Relaxed structures from a DFT study of Si on Mo's site in a stack of monoclinic HfO2(010) between Mo(110) electrodes with 5.6 more O per nm²

They can include metastable forms and reference structures, such as a clean host or a free molecule. Learned potentials proposed many of the starting structures, and made any amorphous part.

A periodic cell (Hf56Mo74O124Si), relaxed in r2SCAN:
255
Lattice="10.59 0 0 -1.6816 10.0883 0 -0.1836 -0.7258 30.254" pbc="T T T"
Mo 7.844 5.649 0.012
Mo 7.54 0.499 0.104
Mo 4.961 2.497 0.053
Mo 7.616 3.093 0.097
Mo -0.212 3.851 0.121
Mo -0.076 6.468 0.077
Mo 8.105 8.362 0.068
Mo 0.18 9.129 0.122
Mo 3.732 3.45 2.138
Mo 3.975 6.137 2.12
Mo 4.201 8.795 2.123
Mo 0.744 0.055 2.171
Mo 3.46 0.732 2.165
Mo 6.154 1.398 2.155
Mo 8.93 2.113 2.235
Mo 1.005 2.722 2.177
Mo 9.119 4.79 2.244
Mo 1.274 5.468 2.225
Mo 6.649 6.8 2.212
Mo -1.204 7.433 2.227
Mo 1.509 8.119 2.218
Mo 6.97 9.512 2.159
Mo 6.42 4.125 2.252
Mo 7.386 0.416 4.378
Mo 10.104 1.078 4.411
Mo 2.229 1.76 4.372
Mo 4.915 2.42 4.377
Mo 7.652 3.114 4.391
Mo -0.221 3.781 4.429
Mo 2.493 4.47 4.394
Mo 5.186 5.134 4.404
Mo 0.032 6.464 4.442
Mo 2.752 7.154 4.41
Mo 5.462 7.815 4.397
Mo 8.172 8.49 4.447
Mo 0.286 9.146 4.431
Mo 3.004 9.826 4.385
Mo 7.921 5.806 4.451
Mo 6.181 1.423 6.516
Mo 6.391 4.108 6.544
Mo 3.48 0.749 6.609
Mo 8.881 2.079 6.586
Mo 1.006 2.781 6.579
Mo 3.714 3.473 6.613
Mo 9.154 4.788 6.627
Mo 1.283 5.493 6.64
Mo 4.217 8.822 6.614
Mo 6.952 9.498 6.637
Mo 0.749 0.072 6.677
Mo 3.979 6.155 6.662
Mo 6.685 6.807 6.673
Mo -1.203 7.457 6.728
Mo 1.527 8.157 6.663
Mo 4.694 -0.164 8.727
Mo 7.25 0.402 8.741
Mo 2.248 1.804 8.7
Mo 5.013 2.449 8.698
Mo 7.656 3.024 8.727
Si 0.248 9.195 8.707
Mo 10.128 1.206 8.764
Mo -0.141 3.841 8.76
Mo 2.427 4.298 8.825
Mo 5.27 5.126 8.828
Mo 7.815 5.591 8.756
Mo 0.163 6.447 8.888
Mo 2.754 7.229 8.851
Mo 5.519 7.898 8.868
Mo 7.994 8.685 8.921
O -0.639 8.262 9.888
O 3.574 5.443 10.066
O 2.625 -0.024 10.162
O 9.307 5.739 10.25
O 10.032 0.073 10.41
O -0.265 2.702 10.528
O 2.37 2.804 10.564
O 6.475 5.275 10.645
O 1.433 7.144 10.607
O 4.12 7.9 10.56
O 6.895 7.886 10.581
O 5.017 2.854 10.684
O 7.761 2.941 10.708
O 7.228 0.302 10.832
Hf 3.723 1.5 11.408
Hf 8.876 1.388 11.493
Hf 7.956 6.373 11.63
Hf 2.951 6.444 11.731
Hf 0.314 8.638 11.835
Hf 0.978 3.437 11.985
Hf 6.34 3.603 12.02
Hf 5.506 8.74 12.001
O 1.959 9.746 12.485
O 2.609 4.689 12.631
O 8.805 -0.267 12.803
O 7.925 4.779 12.826
O -1.192 7.396 12.793
O -0.38 2.235 13.055
O 2.277 2.194 13.054
O 4.9 2.275 13.082
O 6.728 7.324 13.145
O 1.456 7.359 13.123
O 4.102 7.387 13.113
O 7.564 2.277 13.174
O 1.022 -0.314 13.321
O 0.047 4.756 13.3
O 5.279 4.821 13.347
O 6.207 -0.271 13.464
Hf 8.99 3.648 14.139
Hf 3.676 3.672 14.106
Hf 8.183 8.727 14.07
Hf 2.829 8.787 14.128
Hf 0.161 6.42 14.533
Hf 1.007 1.352 14.556
Hf 6.28 1.422 14.592
Hf 5.445 6.46 14.598
O 4.514 0.386 15.241
O 3.704 5.401 15.236
O 9.044 5.392 15.239
O 9.904 0.321 15.256
O 2.412 2.786 15.58
O 7.727 2.806 15.649
O -1.031 7.824 15.611
O 1.593 7.847 15.619
O 6.9 7.853 15.62
O -0.217 2.79 15.664
O 5.058 2.83 15.69
O 4.231 7.855 15.698
O 1.081 5.387 15.996
O 6.377 5.388 16.037
O 1.916 0.342 16.054
O 7.206 0.36 16.066
Hf 3.633 1.432 16.738
Hf 8.953 1.402 16.715
Hf 2.807 6.468 16.715
Hf 8.108 6.461 16.7
Hf 1.056 3.668 17.14
Hf 0.227 8.698 17.14
Hf 6.36 3.667 17.165
Hf 5.526 8.713 17.158
O 3.64 -0.323 17.821
O 8.941 -0.321 17.826
O 2.791 4.719 17.806
O 8.091 4.729 17.818
O -0.365 2.284 18.187
O 4.927 2.283 18.204
O -1.204 7.337 18.163
O 4.086 7.327 18.204
O 2.273 2.287 18.264
O 7.58 2.278 18.279
O 1.44 7.319 18.269
O 6.74 7.321 18.272
O 1.006 -0.327 18.649
O 0.151 4.728 18.627
O 6.295 -0.328 18.661
O 5.444 4.729 18.651
Hf 3.705 3.691 19.311
Hf 9.002 3.679 19.301
Hf 2.866 8.721 19.309
Hf 8.168 8.717 19.306
Hf 0.997 1.406 19.742
Hf 6.298 1.413 19.749
Hf 0.161 6.453 19.746
Hf 5.447 6.469 19.744
O 4.553 0.364 20.417
O 9.851 0.367 20.406
O 3.702 5.421 20.405
O 9.002 5.423 20.39
O 2.43 2.801 20.787
O 7.722 2.814 20.778
O 1.584 7.858 20.785
O 6.876 7.866 20.782
O -0.219 2.81 20.853
O 5.073 2.808 20.86
O 4.23 7.848 20.888
O -1.058 7.85 20.858
O 7.205 0.371 21.247
O 1.068 5.409 21.234
O 6.354 5.423 21.233
O 1.906 0.371 21.251
Hf 3.647 1.415 21.902
Hf 8.945 1.431 21.898
Hf 2.8 6.475 21.916
Hf 8.092 6.479 21.892
Hf 1.069 3.657 22.331
Hf 6.355 3.684 22.32
Hf 0.228 8.717 22.338
Hf 5.507 8.724 22.35
O 3.639 -0.307 23.037
O 8.938 -0.299 23.019
O 2.805 4.727 22.994
O 8.097 4.738 22.965
O -0.351 2.274 23.372
O 4.925 2.286 23.369
O 7.577 2.294 23.418
O 1.434 7.33 23.428
O 4.069 7.346 23.428
O 6.724 7.334 23.435
O -1.212 7.352 23.379
O 2.287 2.284 23.476
O 6.264 -0.304 23.823
O 0.162 4.73 23.803
O 5.446 4.727 23.825
O 1.031 -0.312 23.857
Hf 3.701 3.68 24.481
Hf 9.004 3.697 24.453
Hf 2.872 8.765 24.533
Hf 8.186 8.754 24.474
Hf 6.272 1.45 24.909
Hf 0.166 6.441 24.907
Hf 5.456 6.452 24.934
Hf 1.033 1.398 24.991
O 3.731 5.366 25.631
O 9.009 5.428 25.571
O 9.954 0.321 25.691
O 4.608 0.365 25.73
O 7.681 2.877 25.89
O 1.598 7.807 25.919
O 6.931 7.873 25.911
O -0.265 2.814 25.981
O 5.079 2.826 26.012
O 2.379 2.88 25.994
O -1.019 7.856 26.087
O 4.254 7.779 26.181
O 7.296 0.342 26.264
O 1.033 5.412 26.43
O 6.4 5.479 26.416
O 2.088 0.367 26.479
Hf 8.877 1.524 27.039
Hf 2.786 6.372 27.124
Hf 8.158 6.509 27.124
Hf 3.682 1.671 27.156
Hf 0.299 8.656 27.44
Hf 5.683 8.764 27.375
Hf 6.415 3.744 27.516
Hf 0.875 3.62 27.577
O 8.071 4.843 28.234
O 7.386 2.191 28.325
O 8.697 -0.083 28.394
O 1.974 7.807 28.443
O -0.471 2.256 28.488
O 2.165 2.351 28.517
O 4.717 3.074 28.505
O 2.14 4.95 28.536
O 6.801 7.39 28.487
O -0.889 7.215 28.651
O 3.946 0.488 28.839
O 4.21 6.075 28.837
O 1.09 -0.263 28.931
O 4.488 8.796 29.029
Mo 9.912 0.385 30.081
Mo 2.084 1.029 30.221
Mo 2.158 3.674 30.231
Mo 5.006 4.475 30.173
Mo 2.464 6.357 30.172
Mo 5.382 7.086 30.18
Mo 2.656 9.007 30.187

A periodic cell (Hf56Mo74O124Si), relaxed in r2SCAN:
255
Lattice="10.59 0 0 -1.6816 10.0883 0 -0.1836 -0.7258 30.254" pbc="T T T"
Mo 4.97 2.477 0.048
Mo 7.861 5.636 0.014
Mo 7.556 0.48 0.101
Mo 7.626 3.069 0.095
Mo -0.201 3.826 0.119
Mo -0.07 6.445 0.067
Mo 8.111 8.334 0.06
Mo 0.189 9.102 0.113
Mo 6.166 1.373 2.147
Mo 3.743 3.422 2.137
Mo 3.991 6.109 2.115
Mo 4.216 8.771 2.118
Mo 0.759 0.032 2.163
Mo 3.473 0.712 2.161
Mo 8.947 2.089 2.235
Mo 1.014 2.699 2.183
Mo 6.435 4.092 2.244
Mo 9.123 4.763 2.237
Mo 1.285 5.437 2.223
Mo 6.653 6.771 2.211
Mo -1.191 7.408 2.219
Mo 1.52 8.091 2.203
Mo 6.981 9.485 2.153
Mo 7.403 0.398 4.385
Mo 10.105 1.052 4.411
Mo 2.251 1.742 4.38
Mo 4.932 2.393 4.381
Mo 7.651 3.087 4.387
Mo -0.203 3.751 4.441
Mo 2.511 4.443 4.385
Mo 5.177 5.09 4.409
Mo 7.92 5.771 4.437
Mo 0.034 6.421 4.415
Mo 2.762 7.118 4.398
Mo 5.473 7.791 4.39
Mo 8.181 8.462 4.425
Mo 0.291 9.127 4.396
Mo 3.026 9.805 4.356
Mo 6.203 1.375 6.531
Mo 1.562 8.1 6.542
Mo 0.762 0.055 6.635
Mo 3.476 0.713 6.591
Mo 8.9 2.068 6.619
Mo 1.054 2.753 6.56
Mo 6.395 4.073 6.567
Mo 9.15 4.775 6.615
Mo 6.672 6.764 6.621
Mo 4.247 8.795 6.603
Mo 6.956 9.444 6.637
Mo 3.711 3.41 6.67
Mo 1.273 5.431 6.676
Mo 3.986 6.118 6.65
Mo -1.183 7.44 6.683
Si 0.384 9.114 8.559
Mo 2.991 9.819 8.623
Mo 10.201 1.302 8.671
Mo 4.99 2.366 8.742
Mo 7.564 2.969 8.701
Mo 7.859 5.65 8.732
Mo 7.359 0.4 8.825
Mo -0.283 3.918 8.841
Mo 2.425 4.313 8.811
Mo 5.256 5.098 8.839
Mo 7.989 8.489 8.837
Mo 2.251 1.61 8.917
Mo 0.153 6.484 8.889
Mo 2.685 7.242 8.887
Mo 5.476 7.803 8.86
O -0.59 8.407 9.874
O 9.398 0.089 10.002
O 3.539 5.483 10.045
O 9.395 5.569 10.233
O -0.261 2.588 10.531
O 2.381 2.98 10.494
O 6.484 5.257 10.616
O 1.377 7.12 10.637
O 4.103 7.893 10.552
O 6.846 7.864 10.588
O 4.973 2.796 10.709
O 7.744 2.95 10.701
O 7.041 0.371 10.925
O 1.939 0.53 10.905
Hf 8.816 1.42 11.522
Hf 3.627 1.499 11.575
Hf 7.984 6.383 11.582
Hf 2.922 6.468 11.75
Hf 0.307 8.778 11.815
Hf 0.977 3.434 11.968
Hf 6.314 3.609 12.004
Hf 5.486 8.748 11.98
O 2.126 9.698 12.409
O 2.619 4.704 12.635
O 8.891 -0.291 12.69
O -1.189 7.441 12.732
O 7.934 4.784 12.784
O -0.39 2.242 13.052
O 2.278 2.254 13.101
O 4.903 2.306 13.148
O 6.759 7.316 13.138
O 4.128 7.393 13.106
O 7.562 2.278 13.161
O 1.492 7.384 13.162
O 0.056 4.766 13.282
O 5.296 4.834 13.358
O -0.598 9.755 13.452
O 6.302 -0.299 13.564
Hf 3.679 3.716 14.143
Hf 8.987 3.676 14.127
Hf 8.196 8.726 14.063
Hf 2.869 8.776 14.16
Hf 0.181 6.445 14.515
Hf 0.991 1.369 14.589
Hf 6.278 1.437 14.607
Hf 5.469 6.484 14.59
O 9.857 0.35 15.226
O 4.478 0.416 15.212
O 3.716 5.436 15.247
O 9.041 5.417 15.213
O 2.408 2.807 15.605
O 7.719 2.824 15.635
O -1.025 7.833 15.606
O 1.601 7.872 15.646
O 6.907 7.873 15.617
O -0.229 2.815 15.674
O 5.049 2.851 15.726
O 4.237 7.874 15.706
O 1.083 5.406 15.989
O 6.383 5.406 16.042
O 1.881 0.382 16.112
O 7.175 0.399 16.124
Hf 8.944 1.422 16.721
Hf 2.81 6.486 16.731
Hf 8.118 6.472 16.695
Hf 3.632 1.447 16.753
Hf 1.057 3.684 17.144
Hf 0.231 8.708 17.144
Hf 6.362 3.685 17.171
Hf 5.533 8.729 17.168
O 3.657 -0.317 17.818
O 8.96 -0.313 17.818
O 2.793 4.733 17.812
O 8.107 4.739 17.81
O -0.36 2.293 18.191
O 4.93 2.289 18.223
O -1.197 7.347 18.161
O 4.093 7.339 18.211
O 2.277 2.304 18.277
O 7.584 2.296 18.283
O 1.446 7.329 18.283
O 6.749 7.331 18.275
O 0.156 4.74 18.634
O 1.022 -0.328 18.675
O 6.311 -0.327 18.686
O 5.449 4.739 18.656
Hf 3.708 3.699 19.319
Hf 9.007 3.689 19.304
Hf 2.871 8.73 19.318
Hf 8.175 8.725 19.308
Hf 1 1.414 19.746
Hf 5.453 6.481 19.748
Hf 6.301 1.423 19.755
Hf 0.165 6.463 19.752
O 4.554 0.373 20.421
O 9.849 0.377 20.404
O 3.707 5.431 20.409
O 9.002 5.433 20.391
O 2.433 2.808 20.794
O 7.725 2.821 20.78
O 1.589 7.866 20.793
O 6.88 7.874 20.785
O -0.218 2.819 20.857
O 5.074 2.818 20.868
O -1.056 7.857 20.863
O 4.233 7.855 20.895
O 1.07 5.415 21.239
O 6.357 5.43 21.237
O 1.905 0.38 21.262
O 7.204 0.381 21.258
Hf 3.649 1.42 21.908
Hf 8.947 1.435 21.9
Hf 2.804 6.479 21.921
Hf 8.095 6.483 21.895
Hf 1.072 3.661 22.333
Hf 6.359 3.689 22.322
Hf 0.232 8.722 22.342
Hf 5.511 8.73 22.352
O 3.643 -0.304 23.042
O 8.943 -0.297 23.02
O 2.809 4.73 22.997
O 8.103 4.741 22.966
O -0.347 2.275 23.375
O 4.929 2.286 23.374
O 7.581 2.297 23.421
O 1.437 7.333 23.432
O 4.073 7.347 23.431
O 6.728 7.337 23.437
O -1.208 7.352 23.382
O 2.29 2.287 23.48
O 6.267 -0.304 23.828
O 0.165 4.729 23.806
O 5.449 4.728 23.826
O 1.034 -0.312 23.861
Hf 3.704 3.679 24.482
Hf 9.006 3.696 24.454
Hf 2.875 8.764 24.535
Hf 8.189 8.753 24.475
Hf 6.275 1.449 24.911
Hf 0.169 6.44 24.907
Hf 5.46 6.451 24.935
Hf 1.035 1.398 24.991
O 3.734 5.363 25.631
O 9.012 5.426 25.57
O 9.957 0.318 25.693
O 4.613 0.363 25.734
O 7.684 2.874 25.891
O 1.603 7.803 25.921
O 6.935 7.869 25.912
O -0.265 2.812 25.982
O 5.081 2.825 26.012
O 2.382 2.876 25.995
O -1.017 7.853 26.087
O 4.257 7.774 26.183
O 7.299 0.338 26.265
O 1.034 5.409 26.434
O 6.403 5.473 26.416
O 2.091 0.361 26.476
Hf 8.88 1.517 27.039
Hf 2.789 6.363 27.124
Hf 8.162 6.501 27.123
Hf 3.685 1.666 27.153
Hf 0.303 8.65 27.434
Hf 5.686 8.758 27.374
Hf 6.42 3.739 27.516
Hf 0.875 3.613 27.578
O 8.078 4.832 28.232
O 7.39 2.184 28.324
O 8.702 -0.093 28.393
O 1.974 7.793 28.447
O -0.462 2.239 28.487
O 2.166 2.339 28.515
O 4.724 3.055 28.505
O 2.15 4.933 28.534
O 6.802 7.38 28.484
O -0.889 7.201 28.647
O 3.941 0.473 28.837
O 4.217 6.058 28.831
O 1.096 -0.279 28.928
O 4.494 8.782 29.029
Mo 9.923 0.366 30.08
Mo 2.108 1.006 30.209
Mo 2.167 3.653 30.229
Mo 5.005 4.455 30.173
Mo 2.471 6.34 30.165
Mo 5.39 7.066 30.174
Mo 2.661 8.989 30.186

A periodic cell (Hf56Mo74O124Si), relaxed in r2SCAN:
255
Lattice="10.59 0 0 -1.6816 10.0883 0 -0.1836 -0.7258 30.254" pbc="T T T"
Mo 4.96 2.476 0.045
Mo 7.853 5.631 0.005
Mo 7.547 0.478 0.094
Mo 7.619 3.071 0.093
Mo -0.208 3.829 0.112
Mo -0.078 6.445 0.071
Mo 8.108 8.33 0.052
Mo 0.191 9.108 0.109
Mo 6.157 1.374 2.143
Mo 3.74 3.425 2.13
Mo 3.981 6.109 2.114
Mo 4.208 8.769 2.102
Mo 6.974 9.486 2.15
Mo 0.744 0.027 2.155
Mo 3.465 0.712 2.154
Mo 8.937 2.09 2.226
Mo 1.009 2.699 2.174
Mo 6.425 4.098 2.242
Mo 9.12 4.762 2.236
Mo 1.278 5.434 2.216
Mo 6.65 6.771 2.206
Mo -1.201 7.404 2.214
Mo 1.513 8.089 2.203
Mo 3.023 9.798 4.349
Mo 7.392 0.386 4.353
Mo 10.109 1.051 4.404
Mo 2.241 1.731 4.361
Mo 4.92 2.392 4.365
Mo 7.653 3.084 4.385
Mo -0.208 3.745 4.428
Mo 2.496 4.434 4.395
Mo 5.185 5.095 4.415
Mo 7.923 5.772 4.447
Mo 0.027 6.42 4.421
Mo 2.767 7.116 4.368
Mo 5.476 7.786 4.387
Mo 8.175 8.456 4.441
Mo 0.285 9.119 4.387
Mo 6.184 1.393 6.516
Mo 6.393 4.065 6.544
Mo 1.558 8.075 6.531
Mo 0.756 0.054 6.63
Mo 3.459 0.711 6.566
Mo 8.876 2.052 6.565
Mo 1.012 2.743 6.607
Mo 3.704 3.406 6.645
Mo 9.16 4.758 6.614
Mo 1.302 5.451 6.621
Mo 4.232 8.782 6.554
Mo 6.957 9.463 6.626
Mo 4.002 6.118 6.662
Mo 6.692 6.766 6.697
Mo -1.189 7.437 6.713
Si 0.403 9.11 8.532
Mo 2.969 9.793 8.578
Mo 7.263 0.373 8.733
Mo 10.113 1.163 8.726
Mo 4.965 2.387 8.712
Mo 7.648 3.018 8.7
Mo -0.141 3.79 8.703
Mo 2.434 4.286 8.818
Mo 5.249 5.066 8.838
Mo 7.823 5.544 8.778
Mo 2.272 1.588 8.937
Mo 0.165 6.427 8.889
Mo 2.703 7.224 8.879
Mo 5.496 7.947 8.887
Mo 8.02 8.661 8.898
O -0.505 8.371 9.811
O 3.555 5.487 10.039
O 9.258 5.892 10.262
O 9.939 0.036 10.362
O -0.242 2.688 10.502
O 2.414 2.985 10.509
O 6.867 7.867 10.55
O 6.464 5.268 10.633
O 1.4 7.106 10.627
O 4.128 7.896 10.577
O 5.024 2.76 10.703
O 7.762 2.938 10.692
O 7.211 0.319 10.828
O 2.013 0.522 10.854
Hf 8.887 1.395 11.481
Hf 3.65 1.512 11.574
Hf 7.928 6.404 11.664
Hf 2.937 6.479 11.751
Hf 0.288 8.788 11.799
Hf 0.985 3.456 11.967
Hf 6.334 3.594 12.008
Hf 5.499 8.769 12.01
O 2.104 9.701 12.412
O 2.622 4.717 12.638
O 8.837 -0.258 12.78
O 7.925 4.778 12.81
O -1.211 7.457 12.775
O -0.364 2.249 13.045
O 2.294 2.261 13.094
O 1.475 7.392 13.15
O 4.115 7.405 13.128
O 4.912 2.318 13.151
O 7.571 2.28 13.167
O 6.722 7.357 13.157
O 0.05 4.779 13.274
O 1.074 -0.308 13.431
O 5.296 4.845 13.353
O 6.253 -0.262 13.511
Hf 3.685 3.723 14.139
Hf 8.995 3.664 14.128
Hf 8.195 8.754 14.085
Hf 2.85 8.785 14.151
Hf 0.171 6.455 14.51
Hf 1.005 1.383 14.585
Hf 6.286 1.447 14.607
Hf 5.454 6.484 14.606
O 4.49 0.419 15.222
O 9.04 5.417 15.216
O 9.889 0.359 15.259
O 3.716 5.436 15.256
O 2.415 2.814 15.603
O 7.727 2.827 15.645
O -1.026 7.839 15.62
O 1.596 7.877 15.642
O 6.907 7.874 15.628
O -0.222 2.824 15.671
O 5.056 2.855 15.725
O 4.233 7.882 15.71
O 1.083 5.412 15.986
O 6.382 5.409 16.047
O 1.898 0.383 16.101
O 7.193 0.389 16.102
Hf 8.949 1.427 16.727
Hf 2.803 6.494 16.73
Hf 8.121 6.472 16.696
Hf 3.637 1.45 16.75
Hf 1.058 3.694 17.142
Hf 0.229 8.716 17.145
Hf 6.363 3.688 17.174
Hf 5.533 8.732 17.169
O 3.653 -0.31 17.824
O 8.951 -0.305 17.829
O 2.79 4.742 17.814
O 8.104 4.742 17.816
O -0.36 2.3 18.193
O 4.929 2.294 18.224
O 4.09 7.342 18.213
O -1.2 7.35 18.169
O 2.275 2.31 18.276
O 7.582 2.298 18.286
O 1.443 7.335 18.282
O 6.746 7.335 18.279
O 0.154 4.746 18.634
O 1.015 -0.32 18.669
O 6.304 -0.319 18.68
O 5.446 4.743 18.658
Hf 3.705 3.703 19.317
Hf 9.006 3.693 19.306
Hf 2.869 8.734 19.318
Hf 8.171 8.728 19.309
Hf 0.999 1.419 19.744
Hf 5.45 6.484 19.748
Hf 6.298 1.427 19.755
Hf 0.161 6.467 19.752
O 4.554 0.375 20.425
O 9.85 0.379 20.408
O 3.704 5.433 20.411
O 9.001 5.435 20.394
O 2.431 2.811 20.794
O 7.723 2.824 20.782
O 1.585 7.868 20.793
O 6.877 7.877 20.787
O -0.22 2.822 20.857
O 5.071 2.82 20.868
O -1.059 7.86 20.865
O 4.23 7.858 20.895
O 1.067 5.418 21.239
O 6.354 5.432 21.238
O 1.904 0.382 21.259
O 7.204 0.382 21.256
Hf 3.646 1.422 21.906
Hf 8.945 1.436 21.899
Hf 2.8 6.481 21.919
Hf 8.091 6.485 21.894
Hf 1.069 3.664 22.332
Hf 6.356 3.692 22.321
Hf 0.228 8.725 22.34
Hf 5.508 8.732 22.351
O 3.638 -0.301 23.042
O 8.938 -0.294 23.022
O 2.805 4.732 22.997
O 8.098 4.743 22.967
O -0.35 2.276 23.374
O 4.925 2.288 23.373
O 7.576 2.299 23.421
O 1.433 7.335 23.431
O 4.069 7.348 23.431
O 6.723 7.338 23.437
O -1.212 7.354 23.383
O 2.286 2.288 23.48
O 6.261 -0.302 23.825
O 0.161 4.731 23.806
O 5.444 4.729 23.826
O 1.029 -0.311 23.86
Hf 3.699 3.68 24.481
Hf 9.002 3.697 24.452
Hf 2.87 8.765 24.533
Hf 8.184 8.755 24.474
Hf 6.27 1.451 24.908
Hf 0.164 6.441 24.905
Hf 5.455 6.452 24.933
Hf 1.03 1.399 24.988
O 3.729 5.363 25.631
O 9.006 5.427 25.568
O 9.953 0.318 25.694
O 4.608 0.363 25.732
O 7.679 2.875 25.89
O 1.597 7.804 25.919
O 6.93 7.869 25.91
O -0.27 2.813 25.978
O 5.076 2.825 26.011
O 2.376 2.877 25.995
O -1.022 7.853 26.089
O 4.252 7.775 26.181
O 7.295 0.338 26.261
O 1.028 5.411 26.433
O 6.397 5.474 26.415
O 2.086 0.362 26.474
Hf 8.875 1.519 27.036
Hf 2.784 6.364 27.122
Hf 8.156 6.5 27.12
Hf 3.682 1.664 27.153
Hf 0.298 8.654 27.43
Hf 5.681 8.759 27.369
Hf 6.413 3.738 27.513
Hf 0.874 3.612 27.57
O 8.075 4.83 28.228
O 7.383 2.183 28.321
O 8.695 -0.092 28.393
O 1.965 7.792 28.445
O -0.466 2.242 28.481
O 2.163 2.337 28.513
O 4.718 3.056 28.504
O 2.148 4.932 28.529
O 6.797 7.38 28.48
O -0.898 7.205 28.656
O 3.946 0.47 28.828
O 4.212 6.059 28.829
O 1.089 -0.278 28.927
O 4.489 8.777 29.023
Mo 9.916 0.362 30.078
Mo 2.088 1.013 30.214
Mo 2.157 3.655 30.223
Mo 5.006 4.454 30.17
Mo 2.469 6.336 30.164
Mo 5.39 7.064 30.17
Mo 2.657 8.988 30.18
